Relaxed structures from a DFT study of interstitial C near the interface of SiO2 on 4H-SiC(11-20)

They can include metastable forms and reference structures, such as a clean host or a free molecule. Learned potentials proposed many of the starting structures, and made any amorphous part.

A periodic cell (C81H4O57Si106), relaxed in r2SCAN:
248
Lattice="10.6618 0 0 0 10.0772 0 0.455 0.5969 26.1351" pbc="T T T"
C 8.107 2.116 0.518
Si 2.808 0.155 0.612
C 2.829 2.078 0.577
C 6.421 9.523 0.612
Si 8.122 0.214 0.708
Si 4.574 5.19 0.715
C 4.554 7.079 0.659
C 10.052 7.223 0.74
Si 6.345 7.627 0.659
C 1.088 9.514 0.748
Si 1.023 2.633 0.755
Si 6.334 2.727 0.764
C 0.936 4.531 0.77
C 6.34 4.599 0.811
Si 9.924 5.354 0.778
Si 1.175 7.671 0.886
Si 9.025 2.732 2.13
Si 0.13 0.174 2.216
Si 5.452 0.153 2.157
Si 3.701 2.67 2.178
C 3.688 4.554 2.236
C 7.273 7.111 2.218
Si 3.723 7.715 2.247
Si 9.05 7.774 2.231
C 3.678 9.619 2.189
C 9.018 9.661 2.224
C 5.466 2.041 2.254
C 0.125 2.058 2.253
C 9.031 4.623 2.264
Si 1.915 5.164 2.281
Si 7.253 5.227 2.302
C 1.986 7.035 2.369
Si 2.806 0.17 3.742
C 2.799 2.063 3.735
C 8.139 2.092 3.716
C 6.362 9.62 3.72
Si 8.133 0.199 3.753
Si 1.018 2.683 3.787
Si 6.357 2.686 3.778
C 1.022 4.565 3.813
C 6.355 4.576 3.81
Si 4.583 5.202 3.778
Si 9.915 5.216 3.802
C 4.617 7.102 3.772
C 9.92 7.118 3.781
Si 1.041 7.722 3.82
Si 6.384 7.736 3.761
C 1.033 9.612 3.758
Si 0.14 0.172 5.302
Si 5.471 0.171 5.28
C 0.136 2.063 5.321
C 5.471 2.064 5.312
Si 3.692 2.687 5.288
Si 9.024 2.698 5.287
C 3.695 4.577 5.315
C 9.026 4.585 5.33
Si 1.92 5.207 5.335
Si 7.249 5.212 5.333
C 1.928 7.102 5.345
C 7.26 7.109 5.308
Si 3.706 7.728 5.305
Si 9.03 7.738 5.313
C 3.695 9.617 5.287
C 9.02 9.629 5.295
Si 2.807 0.172 6.831
Si 8.136 0.178 6.835
C 2.804 2.067 6.831
C 8.135 2.072 6.834
C 4.593 7.105 6.841
Si 6.367 7.732 6.842
C 1.029 9.62 6.844
C 6.36 9.621 6.828
Si 1.026 2.691 6.859
Si 6.357 2.692 6.852
C 1.031 4.579 6.871
C 6.362 4.581 6.867
Si 4.587 5.21 6.853
Si 9.918 5.215 6.862
C 9.922 7.111 6.852
Si 1.037 7.732 6.867
C 5.469 2.069 8.392
C 10.798 2.071 8.403
Si 3.691 2.69 8.373
Si 9.023 2.696 8.382
C 3.7 4.579 8.392
C 9.032 4.585 8.398
Si 1.925 5.212 8.405
Si 7.256 5.214 8.399
C 1.928 7.108 8.4
C 7.259 7.109 8.382
Si 3.704 7.73 8.375
Si 9.034 7.735 8.386
C 3.694 9.618 8.372
C 9.023 9.624 8.374
Si 5.47 10.251 8.373
Si 10.8 10.254 8.384
C 2.798 2.064 9.903
C 8.132 2.073 9.922
Si 1.024 2.695 9.95
Si 6.355 2.694 9.937
C 1.04 4.582 9.948
C 6.372 4.583 9.941
Si 4.595 5.209 9.929
Si 9.927 5.217 9.932
C 4.601 7.103 9.902
C 9.931 7.111 9.922
Si 1.042 7.735 9.933
Si 6.376 7.734 9.917
C 1.023 9.627 9.925
C 6.356 9.624 9.914
Si 2.801 10.248 9.912
Si 8.134 10.254 9.911
Si 3.68 2.687 11.435
Si 3.714 7.719 11.43
C 3.688 9.609 11.45
C 9.017 9.629 11.446
C 5.455 2.075 11.481
C 10.784 2.087 11.514
Si 9.015 2.705 11.461
C 3.709 4.568 11.468
C 9.049 4.591 11.475
Si 1.94 5.215 11.485
Si 7.27 5.216 11.476
C 1.939 7.107 11.465
C 7.288 7.112 11.451
Si 9.06 7.74 11.462
Si 5.451 10.258 11.451
Si 10.793 10.263 11.465
C 2.749 2.041 12.916
C 4.656 7.044 12.906
C 8.09 2.067 12.983
Si 6.34 2.703 13.037
C 6.396 4.586 13.037
Si 4.613 5.167 13.013
Si 9.96 5.232 13.007
C 9.963 7.116 13.013
Si 1.084 7.742 13.018
Si 6.392 7.747 12.965
C 1.013 9.616 12.993
C 6.316 9.638 12.982
Si 2.776 10.239 12.982
Si 8.085 10.256 12.963
Si 1.034 2.731 13.065
C 1.094 4.629 13.064
Si 3.581 2.602 14.441
Si 8.982 2.709 14.447
Si 3.863 7.686 14.404
C 8.984 9.619 14.432
C 9.052 4.591 14.529
Si 7.302 5.307 14.53
C 7.266 7.172 14.528
Si 9.018 7.782 14.502
C 3.735 9.531 14.469
Si 10.709 10.219 14.479
C 5.368 2.049 14.563
C 10.735 2.023 14.572
C 3.743 4.505 14.595
Si 2.011 5.319 14.618
C 2.074 7.208 14.556
Si 5.461 10.233 14.571
H 8.507 9.981 15.349
H 2.884 2.094 15.637
O 4.757 7.276 15.745
O 0.582 9.476 15.83
O 3.089 9.514 15.803
O 6.202 9.487 15.835
O 5.495 2.701 15.876
O 1.012 4.971 15.858
O 6.441 5.021 15.891
O 8.461 2.243 15.952
O 0.356 2.329 16.003
Si 4.996 4.287 16.005
Si 10.056 5.128 16.034
Si 6.286 7.844 16
Si 1.823 8.446 15.971
C 9.654 6.98 16.164
Si 9.694 2.607 16.971
O 9.657 7.579 17.221
O 9.656 4.205 17.311
O 4.343 4.6 17.435
O 1.729 7.665 17.364
O 6.888 7.534 17.476
O 9.657 1.837 18.358
Si 4.54 4.249 18.994
Si 1.682 7.799 18.972
Si 7.102 8.18 18.966
O 8.483 9.016 19.105
O 5.771 9.086 19.169
O 4.086 2.737 19.263
O 3.259 7.989 19.318
O 6.102 4.355 19.372
O 0.569 8.918 19.359
O 3.576 10.393 19.669
O 1.339 6.457 19.821
Si 9.302 2.059 19.927
O 3.662 5.226 19.906
Si 4.341 9.02 19.907
O 7.753 2.448 20.115
Si 9.793 9.222 20.055
Si 3.293 1.757 20.246
O 1.723 2.101 20.215
O 7.149 7.104 20.166
O 9.71 0.664 20.598
Si 6.88 3.699 20.634
O 10.143 3.214 20.676
Si 2.407 5.708 20.798
Si 0.953 3.017 21.299
O 7.744 4.87 21.317
O 9.712 8.354 21.407
O 1.652 4.457 21.468
O 4.593 8.658 21.461
Si 7.151 6.343 21.593
O 5.827 3.238 21.748
O 3.714 1.808 21.802
O 2.994 6.624 22.004
O 5.626 6.324 22.157
Si 4.394 7.351 22.392
Si 5.008 2.212 22.663
O 0.984 2.3 22.764
O 8.07 6.989 22.758
Si 8.97 8.328 22.834
O 5.898 0.919 22.982
O 7.987 9.568 23.138
Si 7.19 0.659 23.918
O 8.078 2.022 23.924
O 4.41 7.854 23.924
O 4.554 2.907 24.037
O 10.042 3.775 24.049
O 10.119 8.255 23.979
Si 0.858 3.126 24.149
O 2.231 4.005 24.328
O 7.592 4.558 24.433
Si 8.645 3.3 24.741
Si 3.645 3.664 25.116
Si 3.964 8.34 25.383
Si 10.303 8.973 25.406
O 6.476 10.473 25.38
O 4.317 5.095 25.531
Si 7.77 5.795 25.499
O 7.451 7.419 25.465
O 0.974 9.946 25.52
O 3.874 9.981 25.475
O 9.155 10.114 25.525
O 0.764 2.445 25.624
H 6.018 2.882 25.737
O 9.379 5.653 25.677
O 2.475 7.735 25.707
H 1.917 5.527 26.035

A periodic cell (C81H4O57Si106), relaxed in r2SCAN:
248
Lattice="10.6618 0 0 0 10.0772 0 0.455 0.5969 26.1351" pbc="T T T"
C 8.09 2.114 0.52
Si 2.799 0.156 0.617
C 2.817 2.079 0.569
C 6.404 9.522 0.627
Si 8.104 0.214 0.722
Si 1.008 2.627 0.746
Si 4.56 5.193 0.725
C 4.544 7.079 0.673
Si 6.332 7.625 0.665
Si 6.316 2.725 0.764
C 0.918 4.526 0.763
C 6.323 4.596 0.81
Si 9.908 5.351 0.778
C 10.046 7.22 0.752
C 1.083 9.513 0.759
Si 1.173 7.666 0.884
Si 9.007 2.725 2.128
Si 5.434 0.145 2.167
Si 0.115 0.166 2.22
C 0.107 2.049 2.242
Si 3.684 2.663 2.177
C 3.67 4.546 2.236
C 7.259 7.103 2.22
Si 9.035 7.766 2.236
C 3.662 9.612 2.196
C 9.003 9.653 2.229
C 5.447 2.033 2.25
C 9.012 4.614 2.258
Si 1.897 5.154 2.276
Si 7.235 5.219 2.301
Si 3.707 7.708 2.256
C 1.973 7.024 2.366
Si 2.785 0.157 3.746
C 2.777 2.049 3.73
C 8.117 2.078 3.708
C 6.342 9.606 3.725
Si 8.112 0.186 3.755
Si 0.996 2.67 3.778
Si 6.335 2.673 3.775
C 1 4.55 3.802
C 6.332 4.562 3.803
Si 4.561 5.189 3.779
Si 9.894 5.202 3.795
C 4.597 7.089 3.779
C 9.9 7.103 3.779
Si 1.021 7.708 3.814
Si 6.363 7.722 3.763
C 1.013 9.598 3.758
Si 0.116 0.153 5.299
Si 5.446 0.153 5.282
C 0.11 2.043 5.306
C 5.445 2.045 5.305
Si 3.667 2.668 5.285
Si 8.998 2.678 5.278
C 3.669 4.559 5.311
C 8.999 4.564 5.315
Si 1.895 5.187 5.323
Si 7.223 5.193 5.326
C 1.905 7.082 5.334
C 7.234 7.09 5.306
Si 3.681 7.709 5.312
Si 9.004 7.719 5.306
C 3.671 9.598 5.291
C 8.996 9.61 5.292
C 2.776 2.042 6.826
C 8.105 2.047 6.82
Si 0.998 2.665 6.844
Si 6.328 2.668 6.844
C 1.001 4.553 6.848
Si 9.889 5.189 6.843
C 9.891 7.085 6.836
Si 1.006 7.707 6.85
Si 6.335 7.709 6.839
C 1.002 9.595 6.838
C 6.331 9.597 6.827
Si 2.78 10.224 6.837
Si 8.107 10.231 6.829
C 6.331 4.556 6.854
Si 4.558 5.187 6.85
C 4.562 7.082 6.852
C 5.437 2.041 8.382
C 10.767 2.038 8.381
Si 3.661 2.662 8.371
Si 8.991 2.665 8.366
C 3.667 4.552 8.384
C 8.995 4.552 8.367
Si 1.892 5.18 8.378
Si 7.22 5.186 8.384
C 1.893 7.074 8.371
C 7.217 7.082 8.376
Si 3.665 7.7 8.392
Si 8.994 7.705 8.364
C 3.664 9.589 8.383
C 8.993 9.594 8.366
Si 5.439 10.224 8.373
Si 10.772 10.223 8.376
C 2.772 2.032 9.906
C 8.093 2.035 9.901
Si 0.993 2.655 9.923
Si 6.32 2.663 9.926
C 1.004 4.543 9.905
C 6.33 4.549 9.918
Si 4.557 5.181 9.926
Si 9.89 5.177 9.892
C 4.545 7.074 9.939
C 9.886 7.074 9.886
Si 1.004 7.697 9.891
Si 6.313 7.704 9.909
C 1 9.585 9.915
C 6.321 9.594 9.914
Si 2.779 10.211 9.932
Si 8.099 10.222 9.9
Si 3.654 2.652 11.445
Si 8.981 2.652 11.434
C 8.997 4.536 11.412
Si 1.902 5.171 11.437
Si 7.226 5.182 11.443
C 1.889 7.068 11.412
C 7.205 7.078 11.427
Si 8.963 7.702 11.394
C 8.989 9.588 11.43
C 5.431 2.045 11.48
C 10.745 2.016 11.462
C 3.681 4.548 11.469
Si 3.669 7.684 11.508
C 3.672 9.568 11.485
Si 5.438 10.226 11.465
Si 10.769 10.211 11.452
C 2.725 1.979 12.926
C 1.018 4.494 12.935
Si 9.91 5.173 12.913
C 9.828 7.054 12.886
Si 0.879 7.697 12.862
C 8.074 2.023 12.982
Si 0.988 2.646 12.992
Si 6.327 2.683 13.028
C 6.374 4.57 13.011
Si 4.588 5.161 13.024
Si 6.376 7.723 12.983
C 0.993 9.569 13.012
C 6.328 9.611 12.99
Si 2.785 10.168 13.04
Si 8.103 10.2 12.976
C 4.613 7.051 13.054
C 1.8 6.894 14.169
Si 3.574 2.558 14.439
Si 8.961 2.724 14.425
Si 1.995 5.113 14.412
C 10.693 2.046 14.521
C 9.033 4.596 14.453
Si 7.295 5.296 14.494
C 7.311 7.159 14.514
Si 9.064 7.665 14.472
C 9.038 9.519 14.452
Si 10.705 10.246 14.492
C 5.373 2.031 14.567
C 3.75 4.447 14.567
C 3.805 9.563 14.606
Si 5.541 10.236 14.592
Si 4.055 7.678 14.731
C 2.339 7.578 15.177
H 8.543 9.883 15.358
H 2.86 2.139 15.65
O 1.014 4.999 15.717
O 6.438 4.982 15.845
O 9.794 6.907 15.776
O 6.379 9.544 15.834
O 0.352 2.454 15.916
O 5.489 2.67 15.884
Si 10.078 5.29 15.853
O 8.47 2.33 15.961
Si 4.994 4.255 15.986
O 5.022 7.337 16.004
Si 6.542 7.91 16.048
O 0.63 9.842 15.953
O 3.276 9.887 15.962
Si 1.935 8.953 16.238
Si 9.727 2.797 16.912
O 9.668 4.422 17.178
O 4.359 4.614 17.411
O 7.254 7.619 17.473
O 1.659 8.141 17.59
O 9.759 2.057 18.322
Si 4.565 4.332 18.978
Si 7.345 8.222 18.985
O 8.768 9.008 19.077
Si 1.815 8.02 19.174
O 5.982 9.097 19.18
O 4.096 2.84 19.297
O 6.123 4.451 19.372
O 3.423 8.074 19.392
O 0.8 9.158 19.724
O 3.818 10.479 19.68
Si 9.358 2.213 19.882
O 3.707 5.353 19.852
O 1.416 6.621 19.897
Si 4.552 9.087 19.937
O 7.798 2.554 20.037
O 1.769 2.09 20.214
O 7.346 7.157 20.192
Si 9.922 9.371 20.176
Si 3.355 1.803 20.256
O 9.697 0.823 20.602
O 10.222 3.342 20.643
Si 6.902 3.756 20.613
Si 2.487 5.789 20.803
Si 1.021 3.069 21.269
O 7.796 4.885 21.322
O 1.764 4.494 21.423
O 9.721 8.493 21.494
O 4.763 8.722 21.497
Si 7.249 6.369 21.601
O 5.867 3.25 21.722
O 3.723 1.868 21.824
O 3.095 6.685 22.014
O 5.716 6.368 22.138
Si 4.497 7.404 22.403
Si 5.03 2.263 22.667
O 0.998 2.357 22.735
O 8.157 6.972 22.791
Si 8.973 8.356 22.899
O 5.892 0.957 23.001
O 7.935 9.545 23.201
Si 7.169 0.674 23.947
O 8.084 2.018 23.932
O 4.473 7.876 23.943
O 4.578 2.977 24.029
O 10.032 3.783 24.049
O 10.133 8.265 24.02
Si 0.853 3.146 24.139
O 2.226 4.023 24.327
O 7.58 4.554 24.435
Si 8.639 3.303 24.747
Si 3.637 3.684 25.116
Si 3.969 8.345 25.391
Si 10.298 8.983 25.441
O 6.456 10.501 25.407
O 4.295 5.117 25.539
Si 7.753 5.794 25.499
O 7.432 7.419 25.467
O 0.967 9.952 25.535
O 3.868 9.984 25.48
O 9.144 10.117 25.542
O 0.76 2.445 25.604
H 6.001 2.888 25.736
O 9.363 5.658 25.676
O 2.474 7.741 25.698
H 1.898 5.525 26.03

A periodic cell (C81H4O57Si106, charge +1, net moment 1 μB), relaxed in r2SCAN:
248
Lattice="10.6618 0 0 0 10.0772 0 0.455 0.5969 26.1351" pbc="T T T"
C 8.095 2.115 0.518
Si 2.803 0.157 0.614
C 2.823 2.08 0.569
C 6.409 9.523 0.624
Si 8.11 0.216 0.717
Si 1.014 2.63 0.748
Si 4.565 5.194 0.722
C 4.549 7.08 0.675
C 10.05 7.221 0.75
Si 6.337 7.627 0.663
Si 6.322 2.726 0.761
C 0.925 4.528 0.763
C 6.328 4.597 0.808
Si 9.914 5.352 0.774
C 1.087 9.514 0.756
Si 1.176 7.668 0.883
Si 9.013 2.727 2.123
Si 5.44 0.148 2.162
Si 0.12 0.169 2.216
C 0.112 2.052 2.244
Si 3.69 2.665 2.173
C 3.676 4.548 2.236
C 7.265 7.106 2.22
Si 9.04 7.768 2.232
C 3.668 9.615 2.195
C 9.008 9.655 2.228
C 5.453 2.035 2.25
C 9.018 4.617 2.257
Si 1.903 5.157 2.273
Si 7.241 5.221 2.297
Si 3.712 7.711 2.253
C 1.978 7.027 2.367
Si 2.791 0.161 3.74
Si 8.118 0.189 3.75
C 2.784 2.052 3.73
C 8.123 2.081 3.709
C 6.348 9.609 3.724
Si 1.003 2.673 3.775
Si 6.341 2.676 3.77
C 1.006 4.553 3.803
C 6.339 4.565 3.804
Si 4.568 5.192 3.774
Si 9.9 5.205 3.791
C 4.603 7.092 3.779
C 9.906 7.106 3.779
Si 1.026 7.711 3.81
Si 6.37 7.726 3.758
C 1.019 9.601 3.757
Si 0.122 0.157 5.293
Si 5.453 0.157 5.276
C 0.116 2.046 5.308
C 5.452 2.049 5.306
Si 3.674 2.672 5.279
Si 9.005 2.682 5.274
C 3.676 4.562 5.311
C 9.006 4.568 5.316
Si 1.902 5.191 5.319
Si 7.231 5.197 5.321
C 1.912 7.086 5.335
C 7.241 7.093 5.306
Si 3.688 7.713 5.305
Si 9.011 7.723 5.302
C 3.678 9.601 5.29
C 9.003 9.613 5.292
Si 8.114 0.158 6.824
C 2.783 2.046 6.826
C 8.112 2.051 6.822
Si 1.005 2.67 6.838
Si 6.336 2.672 6.839
Si 4.566 5.191 6.843
Si 9.896 5.193 6.839
C 4.57 7.086 6.849
C 9.899 7.09 6.84
Si 1.014 7.711 6.844
Si 6.343 7.714 6.833
C 1.01 9.599 6.839
C 6.338 9.601 6.828
Si 2.787 10.229 6.828
C 1.008 4.557 6.851
C 6.339 4.561 6.855
C 5.444 2.045 8.383
C 10.774 2.043 8.383
Si 3.669 2.667 8.362
Si 8.997 2.67 8.361
C 3.675 4.556 8.385
C 9.002 4.557 8.372
Si 1.9 5.183 8.374
Si 7.228 5.19 8.378
C 1.904 7.078 8.373
C 7.227 7.086 8.377
Si 3.677 7.706 8.379
Si 9.003 7.71 8.36
C 3.672 9.594 8.381
C 9.001 9.598 8.369
Si 5.447 10.229 8.366
Si 10.778 10.229 8.368
C 2.778 2.038 9.903
C 8.1 2.041 9.905
Si 0.999 2.659 9.916
Si 6.328 2.668 9.919
C 1.009 4.547 9.912
C 6.338 4.555 9.922
Si 4.566 5.185 9.917
Si 9.895 5.181 9.892
C 4.562 7.079 9.931
C 9.896 7.078 9.895
Si 1.01 7.704 9.878
Si 6.331 7.711 9.902
C 1.007 9.591 9.916
C 6.33 9.599 9.915
Si 2.785 10.22 9.918
Si 8.107 10.227 9.897
Si 3.66 2.658 11.431
Si 8.982 2.657 11.434
C 9.003 4.543 11.423
Si 1.909 5.167 11.431
Si 7.23 5.185 11.443
C 1.907 7.069 11.411
C 7.225 7.082 11.436
Si 8.985 7.708 11.402
C 8.996 9.592 11.438
Si 10.771 10.222 11.441
C 10.749 2.025 11.466
C 5.436 2.051 11.48
C 3.685 4.553 11.467
Si 3.683 7.698 11.47
C 3.678 9.579 11.48
Si 5.446 10.235 11.456
Si 0.91 7.722 12.824
C 2.727 1.994 12.917
Si 9.908 5.174 12.925
C 9.867 7.062 12.922
C 8.076 2.029 12.986
Si 0.988 2.646 12.992
Si 6.328 2.688 13.023
C 1.024 4.504 12.955
C 6.368 4.574 13.015
Si 4.585 5.158 13.016
C 4.606 7.058 13.022
Si 6.388 7.731 12.974
C 1.001 9.576 13.011
C 6.329 9.617 12.991
Si 2.781 10.196 13.013
Si 8.108 10.207 12.979
C 1.793 6.891 14.219
Si 3.573 2.56 14.433
Si 8.959 2.722 14.432
C 10.697 2.046 14.529
C 9.025 4.598 14.465
Si 1.958 5.055 14.463
Si 7.282 5.297 14.499
C 7.299 7.162 14.516
Si 9.056 7.674 14.493
C 9.038 9.526 14.466
Si 10.709 10.247 14.495
C 5.37 2.043 14.566
C 3.729 4.459 14.57
Si 4.065 7.744 14.636
C 3.783 9.594 14.587
Si 5.543 10.25 14.585
C 2.315 7.601 15.169
H 8.543 9.896 15.371
H 2.857 2.135 15.642
O 0.988 5.019 15.762
O 6.416 5.005 15.849
O 9.783 6.911 15.796
O 6.338 9.531 15.835
O 0.351 2.457 15.924
O 5.482 2.684 15.879
Si 10.038 5.289 15.883
O 4.949 7.34 15.94
O 0.653 9.805 15.944
O 8.469 2.319 15.963
Si 4.981 4.265 16.002
Si 6.493 7.895 16.047
O 3.283 9.879 15.963
Si 1.958 8.965 16.312
Si 9.718 2.784 16.928
O 9.638 4.41 17.195
O 4.333 4.621 17.416
O 7.179 7.589 17.473
O 1.693 8.091 17.606
O 9.766 2.037 18.327
Si 4.545 4.322 18.989
Si 7.309 8.201 18.991
O 8.741 8.974 19.053
Si 1.803 7.996 19.213
O 5.957 9.089 19.181
O 4.067 2.829 19.284
O 6.107 4.439 19.36
O 3.406 8.066 19.422
O 0.762 9.139 19.688
O 3.803 10.469 19.682
Si 9.345 2.195 19.889
O 3.688 5.344 19.861
O 1.399 6.602 19.926
O 7.787 2.552 20.011
Si 4.538 9.082 19.961
O 1.753 2.068 20.222
O 7.316 7.14 20.194
Si 9.886 9.343 20.164
Si 3.342 1.794 20.262
O 9.66 0.793 20.592
Si 6.893 3.749 20.603
O 10.21 3.314 20.658
Si 2.476 5.768 20.831
Si 1.01 3.043 21.286
O 7.788 4.875 21.312
O 1.754 4.469 21.435
O 9.703 8.464 21.481
O 4.758 8.71 21.513
Si 7.237 6.354 21.61
O 5.856 3.238 21.705
O 3.718 1.863 21.826
O 3.088 6.671 22.031
O 5.704 6.348 22.143
Si 4.492 7.389 22.418
O 0.994 2.332 22.748
Si 5.028 2.257 22.668
O 8.146 6.964 22.794
Si 8.967 8.347 22.899
O 5.893 0.953 22.997
O 7.936 9.543 23.194
Si 7.171 0.672 23.944
O 8.084 2.017 23.929
O 4.584 2.98 24.026
O 10.036 3.779 24.047
O 4.478 7.866 23.952
O 10.134 8.265 24.012
Si 0.854 3.137 24.146
O 2.228 4.014 24.325
O 7.584 4.554 24.433
Si 8.642 3.301 24.744
Si 3.641 3.683 25.115
Si 3.973 8.345 25.396
Si 10.303 8.983 25.434
O 6.459 10.498 25.404
O 4.297 5.117 25.538
Si 7.758 5.795 25.497
O 7.439 7.42 25.466
O 0.972 9.952 25.532
O 3.873 9.984 25.479
O 9.148 10.116 25.538
O 0.76 2.444 25.613
H 6.004 2.886 25.736
O 9.368 5.657 25.674
O 2.478 7.74 25.7
H 1.905 5.526 26.029

A periodic cell (C81H4O57Si106, charge +1, net moment 1 μB), relaxed in r2SCAN:
248
Lattice="10.6618 0 0 0 10.0772 0 0.455 0.5969 26.1351" pbc="T T T"
C 8.101 2.119 0.52
Si 2.805 0.162 0.616
C 2.826 2.085 0.576
C 6.416 9.525 0.621
Si 8.116 0.218 0.715
Si 4.57 5.197 0.718
C 4.551 7.085 0.662
C 10.052 7.226 0.747
Si 6.341 7.63 0.661
Si 1.02 2.637 0.757
Si 6.328 2.73 0.764
C 0.931 4.534 0.772
C 6.334 4.602 0.812
Si 9.919 5.357 0.779
C 1.089 9.519 0.758
Si 1.177 7.674 0.887
Si 9.019 2.733 2.128
Si 0.125 0.175 2.22
Si 5.446 0.153 2.161
Si 3.696 2.672 2.177
C 3.682 4.555 2.238
C 7.268 7.111 2.221
Si 3.717 7.716 2.249
Si 9.045 7.774 2.232
C 3.673 9.62 2.195
C 9.013 9.661 2.229
C 5.459 2.041 2.254
C 0.119 2.058 2.253
C 9.025 4.623 2.264
Si 1.909 5.164 2.281
Si 7.247 5.226 2.302
C 1.982 7.034 2.373
Si 2.798 0.168 3.743
C 2.791 2.06 3.736
C 8.131 2.089 3.715
C 6.354 9.616 3.726
Si 8.125 0.196 3.753
Si 1.01 2.681 3.784
Si 6.349 2.683 3.775
C 1.014 4.562 3.814
C 6.346 4.572 3.809
Si 4.575 5.199 3.777
Si 9.908 5.213 3.798
C 4.608 7.1 3.778
C 9.912 7.114 3.784
Si 1.033 7.719 3.82
Si 6.376 7.732 3.761
C 1.025 9.609 3.764
Si 0.13 0.166 5.301
Si 5.46 0.165 5.279
C 0.125 2.057 5.319
C 5.46 2.057 5.311
Si 3.682 2.681 5.284
Si 9.014 2.691 5.281
C 3.684 4.571 5.316
C 9.015 4.578 5.326
Si 1.91 5.201 5.331
Si 7.239 5.205 5.328
C 7.248 7.102 5.311
Si 3.695 7.722 5.308
Si 9.019 7.732 5.309
C 3.685 9.61 5.293
C 9.01 9.623 5.298
C 1.918 7.096 5.351
Si 2.794 0.162 6.832
Si 8.122 0.169 6.831
C 2.792 2.056 6.832
C 8.122 2.062 6.831
Si 1.015 2.682 6.849
Si 6.345 2.681 6.845
Si 4.575 5.2 6.849
Si 6.352 7.722 6.838
C 1.016 9.61 6.85
C 6.346 9.61 6.832
C 1.019 4.571 6.869
C 6.349 4.57 6.863
Si 9.906 5.205 6.851
C 4.577 7.095 6.852
C 9.908 7.101 6.85
Si 1.022 7.723 6.866
C 5.454 2.054 8.39
C 10.785 2.06 8.396
Si 3.678 2.676 8.368
Si 9.008 2.683 8.371
C 3.686 4.565 8.392
C 9.016 4.57 8.387
Si 1.913 5.2 8.395
Si 7.239 5.199 8.388
C 1.912 7.096 8.411
C 7.237 7.095 8.383
Si 3.686 7.716 8.383
Si 9.014 7.723 8.372
C 3.679 9.604 8.383
C 9.008 9.611 8.377
Si 5.454 10.237 8.37
Si 10.786 10.243 8.379
C 2.786 2.046 9.907
C 8.112 2.054 9.915
Si 1.014 2.686 9.928
Si 6.337 2.674 9.928
C 1.029 4.576 9.942
C 6.352 4.561 9.932
Si 4.578 5.19 9.925
Si 9.911 5.198 9.908
C 4.565 7.083 9.929
C 9.912 7.094 9.91
Si 1.02 7.724 9.93
Si 6.34 7.715 9.908
C 1.009 9.612 9.934
C 6.336 9.604 9.919
Si 2.79 10.229 9.918
Si 8.111 10.239 9.904
Si 3.668 2.658 11.435
Si 8.993 2.679 11.444
C 9.029 4.562 11.444
C 7.251 7.082 11.433
Si 9.001 7.723 11.41
C 8.997 9.61 11.446
Si 10.763 10.273 11.443
C 5.444 2.048 11.484
C 10.764 2.075 11.479
C 3.693 4.55 11.472
Si 1.927 5.199 11.477
Si 7.251 5.185 11.454
C 1.902 7.107 11.52
Si 3.697 7.697 11.474
C 3.679 9.579 11.473
Si 5.446 10.232 11.458
C 2.738 1.99 12.92
C 9.867 7.085 12.95
Si 0.872 7.828 12.917
C 8.091 2.03 12.989
Si 1.011 2.685 13.016
Si 6.341 2.66 13.033
C 6.392 4.548 13.022
C 1.072 4.569 13.022
Si 4.613 5.113 13.014
Si 9.935 5.202 12.952
C 4.663 7.008 12.959
Si 6.406 7.716 12.963
C 6.318 9.599 12.993
C 0.966 9.675 13.017
Si 2.771 10.192 12.996
Si 8.096 10.21 12.987
Si 3.611 2.486 14.44
Si 8.958 2.749 14.434
C 10.697 2.106 14.538
C 9.041 4.618 14.475
Si 7.293 5.285 14.504
C 7.284 7.147 14.522
Si 4.049 7.642 14.544
Si 9.034 7.683 14.518
C 3.734 9.472 14.529
C 9.013 9.539 14.482
Si 10.66 10.323 14.531
C 5.403 1.975 14.571
C 3.783 4.351 14.586
Si 2.052 5.022 14.562
C 2.414 6.827 14.623
Si 5.494 10.184 14.591
C 1.441 7.698 14.739
H 8.496 9.901 15.38
H 2.909 1.995 15.639
O 1.003 5.041 15.802
O 9.757 6.917 15.827
O 0.344 2.531 15.924
O 5.516 2.604 15.893
O 6.447 4.949 15.856
Si 10.049 5.299 15.903
O 4.887 7.266 15.891
O 6.271 9.469 15.853
O 3.106 9.571 15.871
O 8.469 2.336 15.961
Si 5.024 4.187 16.01
Si 6.425 7.833 16.042
O 0.527 9.966 16.051
Si 1.663 8.856 16.175
Si 9.705 2.811 16.936
O 9.624 4.434 17.214
O 4.36 4.561 17.412
O 1.575 7.876 17.426
O 7.114 7.504 17.463
O 9.738 2.054 18.327
Si 4.55 4.311 18.995
Si 1.736 7.908 19.046
Si 7.248 8.146 18.967
O 8.67 8.932 19.024
O 5.9 9.035 19.126
O 3.328 8.093 19.237
O 3.991 2.861 19.333
O 6.115 4.379 19.361
O 0.687 9.049 19.506
O 3.806 10.477 19.628
O 3.737 5.4 19.834
O 1.394 6.542 19.845
Si 9.336 2.164 19.896
Si 4.464 9.049 19.869
O 7.781 2.509 20.07
Si 9.855 9.288 20.094
O 1.72 1.982 20.248
O 7.267 7.106 20.189
Si 3.316 1.76 20.272
O 9.671 0.739 20.538
Si 6.88 3.717 20.63
O 10.2 3.274 20.681
Si 2.476 5.746 20.778
Si 1.008 3.005 21.285
O 7.754 4.86 21.34
O 1.789 4.417 21.36
O 9.722 8.435 21.441
O 4.655 8.662 21.421
Si 7.205 6.345 21.619
O 5.818 3.221 21.716
O 3.707 1.795 21.833
O 3.04 6.644 22.006
O 5.675 6.355 22.162
Si 4.439 7.379 22.389
Si 5.01 2.218 22.673
O 1.003 2.333 22.764
O 8.135 6.978 22.775
Si 8.984 8.347 22.866
O 5.899 0.928 22.995
O 7.97 9.559 23.164
Si 7.187 0.665 23.936
O 8.082 2.023 23.928
O 4.427 7.894 23.913
O 4.564 2.941 24.032
O 10.038 3.783 24.049
O 10.141 8.271 23.994
Si 0.857 3.145 24.155
O 2.229 4.025 24.33
O 7.587 4.561 24.435
Si 8.643 3.305 24.744
Si 3.643 3.679 25.117
Si 3.966 8.353 25.381
Si 10.306 8.984 25.423
O 6.47 10.486 25.395
O 4.311 5.11 25.533
Si 7.765 5.798 25.501
O 7.446 7.423 25.466
O 0.973 9.958 25.533
O 3.874 9.992 25.479
O 9.151 10.117 25.533
O 0.763 2.454 25.623
H 6.011 2.886 25.738
O 9.375 5.658 25.679
O 2.477 7.744 25.705
H 1.913 5.531 26.038
